Relaxed structures from a DFT study of these cases:
- tetrakis(dimethylamido)hafnium adsorbed on a full inhibitor layer of 3-hexyne (bound by hexyne + H* → C6H11*; 2.7 per nm²) on amorphous TiO2 with 4.1 OH per nm²
- the reaction O-[C6H11]* + Hf(NMe2)4 → O-Hf(NMe2)3* + [C6H11]NMe2 (Hf(NMe2)4 = tetrakis(dimethylamido)hafnium) at a full inhibitor layer of 3-hexyne (bound by hexyne + H* → C6H11*; 2.7 per nm²) on amorphous TiO2 with 4.1 OH per nm²
- the reaction O-H* + Hf(NMe2)4 → O-Hf(NMe2)3* + HNMe2 (Hf(NMe2)4 = tetrakis(dimethylamido)hafnium) at a full inhibitor layer of 3-hexyne (bound by hexyne + H* → C6H11*; 2.7 per nm²) on amorphous TiO2 with 4.1 OH per nm²
- tetrakis(dimethylamido)hafnium adsorbed on a full inhibitor layer of 3-hexyne (bound by hexyne + H* → C6H11*; 2.7 per nm²), less one molecule per cell, on amorphous TiO2 with 4.1 OH per nm²
- the reaction O-H* + Hf(NMe2)4 → O-Hf(NMe2)3* + HNMe2 (Hf(NMe2)4 = tetrakis(dimethylamido)hafnium) at a full inhibitor layer of 3-hexyne (bound by hexyne + H* → C6H11*; 2.7 per nm²), less one molecule per cell, on amorphous TiO2 with 4.1 OH per nm²
- the reaction O-[C6H11]* + Hf(NMe2)4 → O-Hf(NMe2)3* + [C6H11]NMe2 (Hf(NMe2)4 = tetrakis(dimethylamido)hafnium) at a full inhibitor layer of 3-hexyne (bound by hexyne + H* → C6H11*; 2.7 per nm²), less one molecule per cell, on amorphous TiO2 with 4.1 OH per nm²

They can include metastable forms and reference structures, such as a clean host or a free molecule. Learned potentials proposed many of the starting structures, and made any amorphous part.

A slab (C32H70HfN4O75Ti36), relaxed in r2SCAN+rVV10 with the first 47 atoms held:
218
Lattice="13 0 0 -6.5 11.2583 0 0 0 32.5" pbc="T T F"
O 7.145 3.862 6
O -3.152 5.491 6.403
O 4.19 3.112 6.476
O 3.922 0.177 6.751
Ti 8.773 4.061 6.781
O -2.293 8.465 6.923
O 9.6 2.466 7.042
Ti 5.65 3.967 7.07
Ti -2.344 6.75 7.476
Ti 3.905 1.723 7.724
O 5.365 5.664 7.66
Ti -2.189 10.043 7.885
O -0.652 6.258 7.987
Ti 9.406 1.253 8.396
O 8.118 4.448 8.43
O 4.618 8.38 8.356
O 4.009 11.092 8.418
O 5.609 2.754 8.466
O 7.615 0.843 8.588
O 2.293 1.978 8.579
O -0.467 9.516 8.633
O -3.709 9.711 8.83
Ti 5.281 6.845 9.042
O 4.681 0.531 9.054
O -3.212 6.684 9.059
O 7.301 7.459 9.077
O 1.489 4.777 9.332
O 6.505 10.214 9.358
Ti 4.756 9.804 9.48
Ti 6.247 1.338 9.596
Ti 8.244 5.801 9.605
Ti 0.101 5.889 9.558
Ti -5.105 9.102 9.731
O 9.809 2.031 9.945
O 3.756 6.204 9.909
Ti 1.299 1.832 10.098
Ti 0.307 9.35 10.187
O 2.165 9.78 10.227
O -0.526 1.768 10.281
O 6.402 5.481 10.282
O 0.693 7.411 10.531
Ti 2.87 4.807 10.566
O -1.097 5.112 10.661
O 4.293 3.589 10.766
O 5.373 8.192 10.752
O -0.17 11.157 10.923
O 1.778 0.325 10.963
O 6.78 2.574 11.053
Ti 10.988 1.419 11.199
O 8.897 5.037 11.154
O 1.806 3.087 11.332
O -1.382 8.988 11.281
O 4.394 10.713 11.286
O -4.392 8.772 11.434
Ti 5.809 4.26 11.453
Ti -2.456 4.949 11.831
Ti 2.658 10.148 11.965
O 8.776 0.728 12.146
O 10.7 3.055 12.134
O 1.962 5.509 12.114
Ti 1.512 7.298 12.303
Ti -2.843 8.582 12.336
O 4.701 5.581 12.436
Ti 5.085 7.498 12.352
O 3.124 8.111 12.375
O 0.934 9.355 12.435
O -2.448 6.77 12.517
Ti -0.747 10.423 12.609
Ti 2.138 0.068 12.726
Ti 7.458 1.873 12.679
O -2.696 10.611 12.743
O 6.81 6.991 12.972
O 11.902 1.185 13.095
Ti 1.871 3.406 13.202
O 6.4 3.848 13.283
O 6.282 0.746 13.449
O 5.425 8.94 13.487
O 2.154 1.643 13.553
O -5.611 10.342 13.617
O -2.215 4.747 13.775
Ti -1.456 2.993 13.866
O 0.506 6.931 13.883
Ti 5.379 10.787 13.932
O 0.266 3.661 13.968
H 0.246 6.003 14.004
Ti 7.298 8.364 14.014
O -1.162 9.155 13.969
O 3.448 10.47 14.046
O 8.415 2.551 14.146
O -3.78 8.189 14.061
O 3.247 3.982 14.239
Ti 4.779 4.918 14.257
Ti -2.939 6.437 14.409
H 7.177 0.368 14.934
O 4.361 6.538 14.931
Ti 7.528 4.114 15.019
O 8.519 5.603 14.968
Ti -0.417 8.282 15.332
H 4.957 0.01 15.362
O 10.796 2.422 15.379
O 1.376 8.885 15.447
H 0.94 1.58 15.521
O -1.631 6.828 15.524
O 7.884 0.333 15.606
O 5.746 11.078 15.638
O 5.913 4.498 15.681
O 6.727 8.067 15.68
Ti 2.706 10.011 15.685
H 3.853 1.3 15.801
Ti 9.096 1.854 15.85
C 4.56 0.571 16.204
Ti 5.089 7.529 16.327
O 8.221 3.201 16.536
O 3.932 8.922 16.488
C 0.844 1.348 16.582
C 0.014 0.105 16.717
H 5.385 1.112 16.675
H -3.449 10.366 16.686
O -1.011 9.144 16.809
H 1.854 1.142 16.936
H 2.962 4.243 16.853
H 0.99 7.01 16.912
H -4.058 7.057 16.868
O 9.797 0.356 16.977
H -0.711 2.806 16.982
H 1.444 5.334 16.984
H 0.93 3.411 17.176
C -2.615 10.88 17.187
C 0.285 2.55 17.333
H -0.964 5.503 17.479
H 3.623 2.79 17.587
H 4.549 4.286 17.572
C 1.102 6.164 17.601
C 3.551 3.874 17.69
C -1.697 9.831 17.735
H 9.757 4.904 17.768
H 5.787 9.73 17.786
C 6.471 10.572 17.797
O 5.373 6.832 17.93
C 8.64 7.256 17.904
H 7.862 8.02 17.866
H 3.453 0.17 18.027
H 6.405 3.273 18.011
H 1.102 10.2 18.068
H 10.474 2.525 18.186
C -0.242 5.809 18.235
C 9.874 0.529 18.337
H 0.221 2.354 18.405
H -3.478 7.677 18.412
N 8.176 6.052 18.559
C 2.117 6.566 18.628
H 3.513 9.724 18.63
C 9.268 5.123 18.729
H -0.664 6.663 18.769
C 10.201 1.717 18.863
H 2.139 7.624 18.85
H 1.292 0.465 19.026
C 6.373 2.897 19.034
C 2.96 4.242 19.048
H -0.114 4.995 18.95
C -1.548 9.546 19.039
C -5.724 10.76 19.037
H 5.502 2.226 19.125
H 1.955 3.821 19.145
H 8.908 4.183 19.144
H -4.939 9.993 19.064
C 1.493 10.325 19.081
C 2.998 10.565 19.1
H 7.276 2.284 19.179
C 2.906 5.727 19.309
H -0.883 8.725 19.287
H -2.961 5.537 19.399
Hf 6.374 5.956 19.483
H 0.954 11.164 19.527
H 1.233 9.426 19.64
H 4.035 8.136 19.71
H 3.576 3.761 19.809
N 6.315 3.979 19.995
H 4.468 0.104 20.07
H 3.355 10.635 20.127
H -1.536 3.811 20.154
H -3.254 10.124 20.222
C -2.17 10.281 20.191
H 12.11 0.085 20.293
C 10.199 2.062 20.321
H -4.306 7.898 20.251
C 6.435 10.631 20.306
N 3.763 6.18 20.389
H 6.019 9.623 20.391
H -0.66 2.347 20.601
H 9.292 2.635 20.558
C 3.7 7.627 20.609
C -1.593 2.896 20.744
H 10.138 1.158 20.932
H 2.681 7.958 20.854
N 6.998 7.015 21.151
C 8.252 7.743 21.232
H -5.961 10.819 21.197
C 6.285 3.455 21.342
H 4.362 7.888 21.43
H 5.399 2.818 21.511
H 7.165 2.825 21.549
C -1.579 9.841 21.526
H 3.6 4.459 21.644
C 3.312 5.506 21.633
H -0.503 10.032 21.561
H 2.221 5.581 21.726
H -4.89 8.73 21.699
H -1.733 8.771 21.681
H -1.663 3.179 21.796
H -4.014 7.204 21.852
H 6.272 4.254 22.085
H -2.043 10.371 22.36
H 3.757 5.998 22.493
H 5.575 6.281 22.521
C 6.447 6.929 22.484
H 6.154 7.916 22.882
H 7.185 6.515 23.19

A slab (C24H53HfN3O75Ti36), relaxed in r2SCAN+rVV10 with the first 47 atoms held:
192
Lattice="13 0 0 -6.5 11.2583 0 0 0 32.5" pbc="T T F"
O 7.145 3.862 6
O -3.152 5.491 6.403
O 4.19 3.112 6.476
O 3.922 0.177 6.751
Ti 8.773 4.061 6.781
O -2.293 8.465 6.923
O 9.6 2.466 7.042
Ti 5.65 3.967 7.07
Ti -2.344 6.75 7.476
Ti 3.905 1.723 7.724
O 5.365 5.664 7.66
Ti -2.189 10.043 7.885
O -0.652 6.258 7.987
Ti 9.406 1.253 8.396
O 8.118 4.448 8.43
O 4.618 8.38 8.356
O 4.009 11.092 8.418
O 5.609 2.754 8.466
O 7.615 0.843 8.588
O 2.293 1.978 8.579
O -0.467 9.516 8.633
O -3.709 9.711 8.83
Ti 5.281 6.845 9.042
O 4.681 0.531 9.054
O -3.212 6.684 9.059
O 7.301 7.459 9.077
O 1.489 4.777 9.332
O 6.505 10.214 9.358
Ti 4.756 9.804 9.48
Ti 6.247 1.338 9.596
Ti 8.244 5.801 9.605
Ti 0.101 5.889 9.558
Ti -5.105 9.102 9.731
O 9.809 2.031 9.945
O 3.756 6.204 9.909
Ti 1.299 1.832 10.098
Ti 0.307 9.35 10.187
O 2.165 9.78 10.227
O -0.526 1.768 10.281
O 6.402 5.481 10.282
O 0.693 7.411 10.531
Ti 2.87 4.807 10.566
O -1.097 5.112 10.661
O 4.293 3.589 10.766
O 5.373 8.192 10.752
O -0.17 11.157 10.923
O 1.778 0.325 10.963
O 6.782 2.572 11.071
Ti 10.988 1.421 11.199
O 8.897 5.038 11.155
O 1.802 3.09 11.332
O -1.384 8.983 11.266
O 4.388 10.721 11.276
Ti 5.807 4.26 11.446
O -4.388 8.772 11.436
Ti -2.456 4.949 11.832
Ti 2.668 10.136 11.962
O 10.685 3.053 12.145
O 1.956 5.512 12.112
O 8.775 0.728 12.155
Ti 1.511 7.299 12.298
Ti -2.831 8.578 12.333
O 4.688 5.587 12.374
Ti 5.081 7.51 12.37
O 3.121 8.131 12.359
O 0.932 9.358 12.433
O -2.449 6.765 12.52
Ti -0.746 10.425 12.604
Ti 2.145 0.074 12.725
Ti 7.469 1.86 12.684
O -2.692 10.615 12.727
O 6.807 6.997 12.975
O 11.896 1.19 13.094
Ti 1.86 3.412 13.201
O 6.343 3.888 13.318
O 6.272 0.743 13.449
O 2.167 1.653 13.545
O 5.442 8.966 13.503
O -5.593 10.351 13.635
O -2.206 4.751 13.777
Ti -1.479 2.989 13.881
O 0.486 6.917 13.86
O -1.178 9.127 13.932
O 0.251 3.645 13.961
H 0.221 5.989 13.973
Ti 7.314 8.369 14.015
O 3.455 10.494 14.039
Ti 5.398 10.815 13.964
O -3.775 8.18 14.068
O 8.371 2.588 14.157
O 3.239 4.008 14.237
Ti 4.761 4.949 14.2
Ti -2.925 6.433 14.424
O 4.32 6.656 14.679
H 7.135 0.385 14.903
Ti 7.481 4.155 15.042
O 8.547 5.589 15.009
H -1.937 11.106 15.181
Ti -0.414 8.278 15.306
O 10.73 2.444 15.389
O 1.381 8.844 15.426
O -1.62 6.819 15.544
O 7.846 0.339 15.572
H 1.097 1.658 15.561
O 5.806 11.218 15.636
O 5.878 4.68 15.685
O 6.746 8.037 15.682
Ti 2.674 10.03 15.652
H 3.771 1.274 15.833
Ti 9.032 1.868 15.869
C 4.431 0.441 16.082
Ti 5.02 7.561 16.129
H 5.402 0.848 16.367
O 3.967 8.997 16.408
C 0.922 1.465 16.619
O 8.092 3.186 16.553
C 0.069 0.231 16.726
O -1.006 9.168 16.756
H -3.561 10.339 16.827
O 9.756 0.331 16.944
H -0.586 3.017 16.894
H 1.898 1.236 17.048
H -3.904 7.495 17.109
H 1.079 3.547 17.157
C -2.655 10.842 17.197
C 0.379 2.721 17.302
H 5.14 3.173 17.44
H 10.006 5.14 17.509
O 5.039 6.664 17.654
C -1.716 9.792 17.713
H 5.863 9.802 17.709
C 6.529 10.656 17.774
H 1.405 9.724 17.868
H 3.53 0.206 18.035
H 10.496 2.448 18.096
C 8.62 7.383 18.094
H 7.723 8.012 18.083
H 6.066 1.897 18.244
C 9.881 0.472 18.304
H 0.256 2.562 18.373
C 5.391 2.75 18.415
N 8.289 6.004 18.39
C 9.462 5.169 18.466
H 9.175 4.152 18.723
H 3.781 9.709 18.74
C 10.224 1.668 18.807
Hf 6.345 5.694 18.812
H -3.685 7.795 18.84
H 4.467 2.35 18.865
C 1.653 9.995 18.899
C -1.565 9.425 18.996
H -4.801 10.155 18.98
C -5.686 10.802 19.034
H 1.191 0.564 19.145
C 3.085 10.485 19.073
H -2.834 5.547 19.226
H -0.875 8.606 19.184
H 0.932 10.755 19.201
N 6.012 3.738 19.269
H 1.482 9.101 19.5
H -2.799 10.905 19.934
H -1.242 3.634 20.002
H 3.283 10.66 20.13
C 10.28 2.064 20.249
H 6.176 9.357 20.174
C -2.243 10.002 20.196
C 6.509 10.394 20.266
H 7.069 2.316 20.415
H 5.626 11.024 20.383
H -0.561 2.092 20.52
H 9.451 2.752 20.461
C 6.372 3.16 20.547
H 4.143 6.514 20.454
C -1.416 2.761 20.634
N 6.239 6.616 20.614
H -2.991 9.291 20.575
H 10.116 1.2 20.896
H -0.572 11.112 21.034
H 5.492 2.769 21.082
H 8.264 6.849 21.074
H 6.855 3.899 21.191
C 4.916 6.797 21.177
H -5.888 10.477 21.172
C -1.264 10.32 21.327
C 7.286 6.957 21.548
H 4.73 7.846 21.454
H -0.672 9.441 21.591
H -1.447 3.098 21.672
H 7.191 7.993 21.906
H 4.766 6.186 22.081
H -1.795 10.648 22.223
H 7.265 6.309 22.438

A slab (C26H60HfN4O75Ti36), relaxed in r2SCAN+rVV10 with the first 47 atoms held:
202
Lattice="13 0 0 -6.5 11.2583 0 0 0 32.5" pbc="T T F"
O 7.145 3.862 6
O -3.152 5.491 6.403
O 4.19 3.112 6.476
O 3.922 0.177 6.751
Ti 8.773 4.061 6.781
O -2.293 8.465 6.923
O 9.6 2.466 7.042
Ti 5.65 3.967 7.07
Ti -2.344 6.75 7.476
Ti 3.905 1.723 7.724
O 5.365 5.664 7.66
Ti -2.189 10.043 7.885
O -0.652 6.258 7.987
Ti 9.406 1.253 8.396
O 8.118 4.448 8.43
O 4.618 8.38 8.356
O 4.009 11.092 8.418
O 5.609 2.754 8.466
O 7.615 0.843 8.588
O 2.293 1.978 8.579
O -0.467 9.516 8.633
O -3.709 9.711 8.83
Ti 5.281 6.845 9.042
O 4.681 0.531 9.054
O -3.212 6.684 9.059
O 7.301 7.459 9.077
O 1.489 4.777 9.332
O 6.505 10.214 9.358
Ti 4.756 9.804 9.48
Ti 6.247 1.338 9.596
Ti 8.244 5.801 9.605
Ti 0.101 5.889 9.558
Ti -5.105 9.102 9.731
O 9.809 2.031 9.945
O 3.756 6.204 9.909
Ti 1.299 1.832 10.098
Ti 0.307 9.35 10.187
O 2.165 9.78 10.227
O -0.526 1.768 10.281
O 6.402 5.481 10.282
O 0.693 7.411 10.531
Ti 2.87 4.807 10.566
O -1.097 5.112 10.661
O 4.293 3.589 10.766
O 5.373 8.192 10.752
O -0.17 11.157 10.923
O 1.778 0.325 10.963
O 6.784 2.578 11.063
Ti 10.989 1.419 11.197
O 8.901 5.038 11.156
O 1.806 3.081 11.342
O -1.388 8.988 11.261
O 4.387 10.723 11.272
Ti 5.803 4.264 11.447
O -4.382 8.76 11.429
Ti -2.455 4.949 11.836
Ti 2.663 10.142 11.964
O 10.702 3.05 12.142
O 1.959 5.513 12.103
O 8.762 0.73 12.161
Ti 1.52 7.298 12.29
Ti -2.828 8.57 12.33
O 4.686 5.602 12.37
Ti 5.081 7.518 12.373
O 3.129 8.134 12.358
O 0.935 9.363 12.439
O -2.437 6.759 12.531
Ti -0.76 10.429 12.605
Ti 2.135 0.073 12.728
Ti 7.449 1.866 12.676
O -2.704 10.613 12.731
O 6.806 6.991 12.993
O 11.897 1.176 13.106
Ti 1.848 3.393 13.21
O 6.32 3.881 13.309
O 6.232 0.763 13.442
O 5.451 8.957 13.531
O 2.137 1.639 13.582
O -5.595 10.337 13.631
O -2.246 4.735 13.788
Ti -1.491 2.991 13.885
O 0.514 6.908 13.856
O -1.177 9.123 13.912
O 0.231 3.663 13.951
H 0.268 5.977 13.979
Ti 7.317 8.353 14.039
O 3.472 10.479 14.014
Ti 5.41 10.812 13.979
O 8.375 2.624 14.121
O -3.776 8.174 14.062
O 3.224 4.007 14.23
Ti 4.744 4.956 14.193
Ti -2.932 6.432 14.437
O 4.303 6.676 14.68
H 7.105 0.387 14.838
Ti 7.466 4.17 15.046
O 8.532 5.604 15.038
Ti -0.397 8.275 15.288
O 10.734 2.415 15.399
H -3.101 10.283 15.351
O 7.848 0.341 15.472
O -1.612 6.822 15.527
O 1.365 8.844 15.512
Ti 2.684 10.037 15.635
O 5.862 4.716 15.652
O 6.767 8.022 15.722
O 5.804 11.198 15.669
H 1.354 1.4 15.835
Ti 9.011 1.865 15.807
H 3.773 1.397 15.959
Ti 5.033 7.549 16.119
H 5.264 0.483 16.21
H -0.014 2.393 16.25
O 4.004 9.006 16.364
C -3.039 10.549 16.412
O 8.09 3.182 16.535
C 4.235 0.603 16.552
C 0.654 1.623 16.648
O -1.111 9.171 16.692
C -0.169 0.386 16.844
H -4.061 10.662 16.778
O 9.665 0.307 16.88
C -2.377 9.41 17.128
H 0.408 5.06 17.197
H 10.557 0.295 17.267
H 2.034 3.02 17.5
H 2.383 7.009 17.456
H 4.274 0.929 17.594
O 4.882 6.645 17.672
C 1.409 2.191 17.841
H -0.08 6.643 17.812
H 8.117 6.797 17.783
H 5.453 10.048 17.796
H 0.663 11.05 17.771
H -4.911 9.312 18.033
C 6.044 10.946 17.96
C 0.228 5.636 18.109
C -2.883 8.643 18.102
H 10.285 2.747 18.187
H 6.063 4.283 18.172
C 2.635 6.286 18.233
H 2.063 1.454 18.305
H 4.596 3.313 18.26
C 3.936 6.035 18.436
H -2.227 7.87 18.498
H 0.73 2.581 18.6
H -0.617 5.185 18.634
H 2.333 9.349 18.612
C -4.268 8.687 18.655
C 5.277 3.938 18.843
C 8.134 7.286 18.76
C 0.329 11.189 18.807
H 6.554 0.995 18.904
H 8.638 4.435 18.866
H -0.591 10.602 18.937
C 1.478 5.699 18.983
H 7.11 7.312 19.137
C 10.345 2.428 19.243
H 10.567 1.356 19.261
H 1.726 4.702 19.354
H 8.73 6.674 19.437
C 6.457 11.189 19.386
C 4.53 5.121 19.462
H -5.463 11.058 19.491
H 5.735 3.323 19.62
H 0.985 8.756 19.591
C 1.819 9.476 19.58
H -0.248 0.958 19.692
H 11.215 2.954 19.672
H -4.26 9.136 19.658
N 1.353 10.823 19.771
C 8.804 4.116 19.904
H 1.253 6.306 19.871
N 9.135 2.713 19.973
H 5.888 9.19 20.003
H 3.744 4.773 20.135
H 5.228 5.71 20.069
H 9.616 4.739 20.315
C 5.741 10.224 20.325
H 4.665 10.418 20.345
H 2.524 9.191 20.364
H 7.894 4.334 20.468
H 4.987 0.657 20.841
Hf 8.196 1.18 20.942
H 4.422 2.269 21.311
H 6.115 10.317 21.344
C 5.075 1.432 21.606
N 6.448 1.854 21.755
H 11.002 2.127 22.202
N 9.522 0.662 22.393
H 4.67 1.026 22.545
H 6.03 3.802 22.479
H 11.584 0.581 22.85
C 10.74 1.288 22.849
C 6.584 2.891 22.759
H 7.635 3.176 22.886
H 1.714 10.337 22.858
H 3.419 9.99 23.171
C 2.654 10.78 23.21
H 6.212 2.568 23.743
H 10.644 1.67 23.877
H 2.514 11.053 24.266

A slab (C26H60HfN4O75Ti36), relaxed in r2SCAN+rVV10 with the first 47 atoms held:
202
Lattice="13 0 0 -6.5 11.2583 0 0 0 32.5" pbc="T T F"
O 7.145 3.862 6
O -3.152 5.491 6.403
O 4.19 3.112 6.476
O 3.922 0.177 6.751
Ti 8.773 4.061 6.781
O -2.293 8.465 6.923
O 9.6 2.466 7.042
Ti 5.65 3.967 7.07
Ti -2.344 6.75 7.476
Ti 3.905 1.723 7.724
O 5.365 5.664 7.66
Ti -2.189 10.043 7.885
O -0.652 6.258 7.987
Ti 9.406 1.253 8.396
O 8.118 4.448 8.43
O 4.618 8.38 8.356
O 4.009 11.092 8.418
O 5.609 2.754 8.466
O 7.615 0.843 8.588
O 2.293 1.978 8.579
O -0.467 9.516 8.633
O -3.709 9.711 8.83
Ti 5.281 6.845 9.042
O 4.681 0.531 9.054
O -3.212 6.684 9.059
O 7.301 7.459 9.077
O 1.489 4.777 9.332
O 6.505 10.214 9.358
Ti 4.756 9.804 9.48
Ti 6.247 1.338 9.596
Ti 8.244 5.801 9.605
Ti 0.101 5.889 9.558
Ti -5.105 9.102 9.731
O 9.809 2.031 9.945
O 3.756 6.204 9.909
Ti 1.299 1.832 10.098
Ti 0.307 9.35 10.187
O 2.165 9.78 10.227
O -0.526 1.768 10.281
O 6.402 5.481 10.282
O 0.693 7.411 10.531
Ti 2.87 4.807 10.566
O -1.097 5.112 10.661
O 4.293 3.589 10.766
O 5.373 8.192 10.752
O -0.17 11.157 10.923
O 1.778 0.325 10.963
O 6.785 2.579 11.061
Ti 10.988 1.417 11.197
O 8.9 5.04 11.157
O 1.806 3.082 11.341
O -1.382 8.987 11.276
O 4.39 10.72 11.276
Ti 5.803 4.263 11.446
O -4.386 8.753 11.428
Ti -2.455 4.948 11.835
Ti 2.663 10.14 11.965
O 10.703 3.05 12.139
O 1.959 5.513 12.104
O 8.768 0.729 12.155
Ti 1.521 7.3 12.292
Ti -2.837 8.569 12.329
O 4.686 5.602 12.372
Ti 5.082 7.516 12.371
O 3.131 8.133 12.356
O 0.938 9.359 12.44
O -2.43 6.761 12.529
Ti -0.758 10.423 12.617
Ti 2.136 0.072 12.729
Ti 7.452 1.861 12.67
O -2.706 10.602 12.739
O 6.809 6.99 12.99
O 11.901 1.179 13.102
Ti 1.853 3.394 13.21
O 6.321 3.881 13.308
O 6.239 0.762 13.444
O 5.45 8.951 13.532
O 2.142 1.638 13.579
O -5.594 10.332 13.625
O -2.239 4.735 13.783
Ti -1.482 2.991 13.881
O 0.522 6.915 13.863
O 0.238 3.665 13.952
H 0.268 5.985 13.983
Ti 7.317 8.35 14.039
O -1.156 9.154 13.955
O 3.469 10.482 14.017
Ti 5.404 10.807 13.968
O 8.381 2.621 14.113
O -3.772 8.175 14.057
O 3.228 4.005 14.233
Ti 4.747 4.956 14.194
Ti -2.924 6.43 14.431
O 4.301 6.673 14.687
H 7.109 0.387 14.86
Ti 7.469 4.173 15.036
O 8.534 5.606 15.02
Ti -0.379 8.27 15.309
O 10.747 2.423 15.397
O 7.851 0.346 15.495
O -1.601 6.813 15.516
O 1.38 8.85 15.519
H -3.234 10.123 15.49
O 5.869 4.721 15.651
O 6.77 8.013 15.722
Ti 2.693 10.046 15.651
O 5.798 11.177 15.658
H 1.409 1.316 15.816
Ti 9.022 1.872 15.796
H 3.694 1.238 16.04
Ti 5.036 7.545 16.122
H 5.196 0.321 16.162
H 0.044 2.323 16.197
O 4.013 9.006 16.365
O 8.103 3.191 16.523
C -3.082 10.397 16.541
C 4.205 0.45 16.598
C 0.704 1.559 16.618
C -0.132 0.332 16.824
O -1.089 9.1 16.76
O 9.689 0.333 16.882
H -4.071 10.515 16.988
H 0.48 4.995 17.152
C -2.364 9.26 17.208
H 10.574 0.325 17.285
H 2.07 2.979 17.451
H 2.393 7.041 17.486
H 4.341 0.788 17.627
H 8.232 6.494 17.64
H -0.077 6.566 17.737
O 4.889 6.657 17.688
C 1.45 2.151 17.803
H 5.495 9.989 17.775
H 6.927 0.125 17.94
C 6.113 10.869 17.932
H 4.781 3.362 18.141
C 0.256 5.573 18.052
C -2.838 8.41 18.129
H -4.908 8.955 18.096
H 6.2 4.397 18.233
C 2.639 6.292 18.239
H 2.108 1.429 18.284
H 10.969 2.66 18.349
H 2.047 9.609 18.275
C 3.94 6.026 18.432
H -2.142 7.65 18.48
H 9.217 2.505 18.633
H 0.765 2.55 18.552
H -0.588 5.098 18.558
C 8.26 6.884 18.66
C -4.226 8.326 18.673
C 5.378 3.981 18.815
C 6.769 0.143 19.027
C 1.477 5.685 18.962
C 10.157 2.844 19.076
H 7.25 6.819 19.068
H 10.074 3.936 19.191
H -0.557 10.704 19.237
H 6.452 1.149 19.307
H 8.909 6.234 19.252
C 6.596 11.08 19.338
H 1.737 4.701 19.358
C 4.53 5.088 19.44
C 1.89 9.694 19.364
H -5.319 10.938 19.391
H 5.801 3.34 19.59
H 1.133 8.937 19.625
H -0.093 0.843 19.667
H -4.25 8.696 19.708
N 1.476 11.025 19.74
H 1.206 6.301 19.831
H 2.833 9.403 19.838
H 6.091 9.074 20.002
H 3.731 4.665 20.05
H 5.158 5.682 20.115
N 10.387 2.182 20.342
C 5.921 10.112 20.301
H 4.842 10.283 20.319
H -0.561 2.712 20.433
C -1.48 2.739 21.042
Hf 8.941 0.95 21.099
H -1.644 3.798 21.304
H 6.292 10.242 21.319
H 8.643 4.114 21.427
H 6.882 4.3 21.428
N 7.592 2.332 21.732
H 5.476 2.258 21.826
C 7.721 3.761 21.893
H 11.72 2.187 21.963
H 3.065 9.221 22.06
H 6.297 0.736 22.189
C 6.364 1.823 22.311
N 3.161 11.212 22.725
C 3.361 9.797 22.94
H 7.741 4.056 22.955
H 4.414 9.56 23.155
H 6.291 2.041 23.387
H 9.803 1.791 23.741
H 2.766 9.43 23.79
C 9.993 0.725 23.906
H 11.054 0.616 24.18
H 9.396 0.417 24.777
